Relaxed structures: 4H SiC(11-20) on Pcca BiGaO3(010)

1 cell of SiC(11-20) on 1 of BiGaO3(010), with [1-100] along [100]; the film is strained by +1.7% and −1.8% in the plane and +0.0% along its normal. The learned potential PET-MAD placed the film on the substrate, for up to three pairs of terminations. DFT then relaxed up to 6 Å on each side of the interface, with the rest of the substrate held and the rest of the film rigid, and the same atoms of each slab alone.

The interface (16 Bi, 48 C, 16 Ga, 48 O and 48 Si atoms), relaxed in r2SCAN+rVV10:
176
Lattice="5.4134 0 0 0 9.8779 0 0 0 51.84" pbc="T T F"
Bi 4.072 3.825 6.789
Bi 4.05 8.764 6.792
O 3.365 0.683 7.482
O 2.163 4.088 7.486
O 4.756 5.623 7.479
O 0.546 9.03 7.486
O 5.036 2.805 8.436
O 3.084 7.744 8.437
Ga 3.898 1.407 9.05
Ga 1.305 3.537 8.975
Ga 1.401 8.476 8.976
Ga 4.221 6.343 9.05
O 2.5 2.376 9.809
O 0.205 7.316 9.809
O 4.879 0.551 10.353
O 0.538 4.495 10.369
O 3.241 5.491 10.356
O 2.169 9.433 10.37
Bi 1.331 1.16 11.582
Bi 4.071 3.86 11.569
Bi 1.375 6.098 11.581
Bi 4.05 8.799 11.566
O 3.219 0.504 12.764
O 2.194 4.435 12.764
O 4.901 5.443 12.764
O 0.512 9.374 12.764
O 0 2.47 13.43
O 2.707 7.408 13.43
Ga 4.06 1.39 14.148
Ga 1.353 3.549 14.148
Ga 4.06 6.329 14.148
Ga 1.353 8.488 14.148
O 2.707 2.47 14.866
O 0 7.408 14.866
O 4.901 0.504 15.533
O 0.512 4.435 15.533
O 3.219 5.443 15.533
O 2.194 9.374 15.533
Bi 1.353 1.125 16.72
Bi 4.06 3.814 16.72
Bi 1.353 6.064 16.72
Bi 4.06 8.753 16.72
O 3.219 0.504 17.907
O 2.194 4.435 17.907
O 4.901 5.443 17.907
O 0.512 9.374 17.907
O 0 2.47 18.574
O 2.707 7.408 18.574
Ga 4.06 1.39 19.291
Ga 1.353 3.549 19.291
Ga 4.06 6.329 19.291
Ga 1.353 8.488 19.291
O 2.707 2.47 20.009
O 0 7.408 20.009
O 4.901 0.504 20.676
O 0.512 4.435 20.676
O 3.219 5.443 20.676
O 2.194 9.374 20.676
Bi 4.029 3.814 21.825
Bi 4.09 8.753 21.825
Bi 1.38 1.066 21.93
Bi 1.326 6.005 21.929
O 2.075 4.229 22.874
O 0.631 9.167 22.874
O 3.356 0.535 23.021
O 4.764 5.474 23.02
O 0.071 2.11 24.134
O 2.635 7.049 24.133
Ga 1.263 3.539 24.369
Ga 1.443 8.477 24.368
Ga 3.872 1.23 24.708
Ga 4.248 6.169 24.708
O 2.713 2.626 25.106
O 5.406 7.565 25.106
O 0.538 4.911 25.325
O 2.168 9.85 25.325
O 4.6 0.621 26.5
Bi 1.326 1.47 26.521
O 3.519 5.56 26.5
Bi 1.38 6.409 26.522
Si 4.033 0.975 28.08
Si 4.086 5.914 28.08
C 2.303 0.32 28.247
C 4.024 2.778 28.176
C 0.403 5.258 28.247
C 4.095 7.717 28.176
Si 0.212 3.484 28.38
Si 2.493 8.423 28.38
C 4.982 0.327 29.621
Si 3.135 3.405 29.635
C 3.136 5.266 29.621
Si 4.983 8.344 29.636
Si 1.343 0.921 29.722
C 1.344 2.786 29.683
Si 1.362 5.86 29.722
C 1.361 7.725 29.682
C 2.269 0.334 31.239
Si 4.066 0.939 31.189
C 4.036 2.805 31.221
Si 0.419 3.404 31.245
C 0.436 5.273 31.24
Si 4.053 5.878 31.189
C 4.082 7.744 31.221
Si 2.287 8.343 31.245
C 4.974 0.336 32.742
C 3.144 5.275 32.742
Si 1.357 0.926 32.765
C 1.351 2.79 32.76
Si 3.147 3.402 32.755
Si 1.348 5.865 32.765
C 1.354 7.729 32.76
Si 4.971 8.341 32.755
C 2.268 0.336 34.294
Si 4.064 0.928 34.294
C 4.059 2.796 34.294
Si 0.441 3.401 34.294
C 0.437 5.274 34.294
Si 4.054 5.867 34.294
C 4.059 7.735 34.294
Si 2.264 8.34 34.293
C 4.974 0.336 35.83
Si 1.357 0.928 35.83
C 1.352 2.796 35.83
Si 3.148 3.401 35.83
C 3.143 5.274 35.83
Si 1.347 5.867 35.83
C 1.353 7.735 35.83
Si 4.97 8.34 35.83
C 2.268 0.336 37.367
Si 4.064 0.928 37.367
C 4.059 2.796 37.367
Si 0.441 3.401 37.366
C 0.437 5.274 37.367
Si 4.054 5.867 37.367
C 4.059 7.735 37.367
Si 2.264 8.34 37.366
C 4.974 0.336 38.903
Si 1.357 0.928 38.903
C 1.352 2.796 38.903
Si 3.148 3.401 38.903
C 3.143 5.274 38.903
Si 1.347 5.867 38.903
C 1.353 7.735 38.903
Si 4.97 8.34 38.903
C 2.266 0.332 40.438
Si 4.061 0.927 40.436
C 4.06 2.794 40.434
Si 0.443 3.399 40.442
C 0.439 5.271 40.438
Si 4.057 5.866 40.435
C 4.058 7.732 40.435
Si 2.262 8.337 40.441
C 4.959 0.337 41.971
Si 1.344 0.927 41.958
C 1.348 2.798 41.985
Si 3.149 3.405 41.952
C 3.159 5.275 41.971
Si 1.36 5.866 41.958
C 1.356 7.736 41.985
Si 4.969 8.343 41.953
C 2.268 0.316 43.524
Si 4.04 0.923 43.542
C 4.077 2.778 43.517
C 0.434 5.255 43.524
Si 4.076 5.862 43.542
C 4.038 7.717 43.518
Si 0.443 3.397 43.568
Si 2.259 8.334 43.569
Si 1.155 1.045 44.811
Si 2.951 3.501 44.781
Si 1.547 5.986 44.811
Si 5.166 8.438 44.782
C 4.982 0.282 44.975
C 3.134 5.223 44.977
C 1.371 2.766 45.053
C 1.334 7.707 45.056

The strained slab of 4H SiC(11-20) alone (48 C and 48 Si atoms), relaxed in r2SCAN+rVV10:
96
Lattice="5.4134 0 0 0 9.8779 0 0 0 30.24" pbc="T T F"
C 4.065 2.726 6.641
C 4.048 7.666 6.64
C 2.286 0.234 6.738
C 0.414 5.172 6.738
Si 3.883 0.994 6.87
Si 0.248 3.449 6.925
Si 4.231 5.934 6.871
Si 2.452 8.389 6.925
Si 3.152 3.354 8.134
Si 4.961 8.292 8.133
C 4.976 0.277 8.182
Si 1.342 0.876 8.174
C 1.37 2.734 8.199
C 3.138 5.216 8.183
Si 1.359 5.815 8.174
C 1.331 7.673 8.2
Si 4.049 0.895 9.75
C 4.05 2.762 9.731
C 4.065 7.701 9.731
C 2.25 0.297 9.751
Si 0.44 3.364 9.756
C 0.452 5.235 9.751
Si 4.067 5.834 9.75
Si 2.262 8.305 9.756
C 4.972 0.294 11.276
Si 1.355 0.89 11.28
C 1.353 2.755 11.283
Si 3.151 3.361 11.271
C 3.143 5.233 11.275
Si 1.347 5.829 11.281
C 1.349 7.694 11.282
Si 4.964 8.3 11.272
C 2.266 0.298 12.815
Si 4.062 0.891 12.815
C 4.057 2.759 12.815
Si 0.44 3.363 12.815
C 0.435 5.236 12.815
Si 4.053 5.829 12.815
C 4.058 7.697 12.815
Si 2.262 8.302 12.815
C 4.973 0.298 14.352
Si 1.355 0.891 14.352
C 1.35 2.759 14.352
Si 3.147 3.363 14.352
C 3.142 5.236 14.352
Si 1.346 5.829 14.352
C 1.351 7.697 14.352
Si 4.969 8.302 14.351
C 2.266 0.298 15.888
Si 4.062 0.891 15.888
C 4.057 2.759 15.888
Si 0.44 3.363 15.888
C 0.435 5.236 15.888
Si 4.053 5.829 15.888
C 4.058 7.697 15.888
Si 2.262 8.302 15.888
C 4.973 0.298 17.424
Si 1.355 0.891 17.425
C 1.35 2.759 17.425
Si 3.147 3.363 17.424
C 3.142 5.236 17.424
Si 1.346 5.829 17.424
C 1.351 7.697 17.425
Si 4.969 8.302 17.424
C 2.264 0.294 18.959
Si 4.06 0.889 18.957
C 4.059 2.756 18.956
Si 0.442 3.361 18.964
C 0.437 5.234 18.96
Si 4.055 5.828 18.957
C 4.056 7.695 18.957
Si 2.26 8.299 18.963
C 4.957 0.299 20.492
Si 1.343 0.89 20.48
C 1.347 2.76 20.506
Si 3.147 3.367 20.473
C 3.157 5.238 20.492
Si 1.358 5.829 20.48
C 1.354 7.698 20.506
Si 4.967 8.306 20.474
C 2.267 0.278 22.046
C 4.076 2.74 22.038
C 0.432 5.218 22.045
C 4.036 7.679 22.04
Si 4.039 0.885 22.063
Si 0.442 3.359 22.089
Si 4.074 5.824 22.063
Si 2.258 8.297 22.09
Si 1.154 1.007 23.333
Si 2.949 3.463 23.302
Si 1.545 5.948 23.332
Si 5.165 8.4 23.303
C 4.98 0.244 23.497
C 3.133 5.186 23.498
C 1.37 2.728 23.574
C 1.333 7.669 23.578
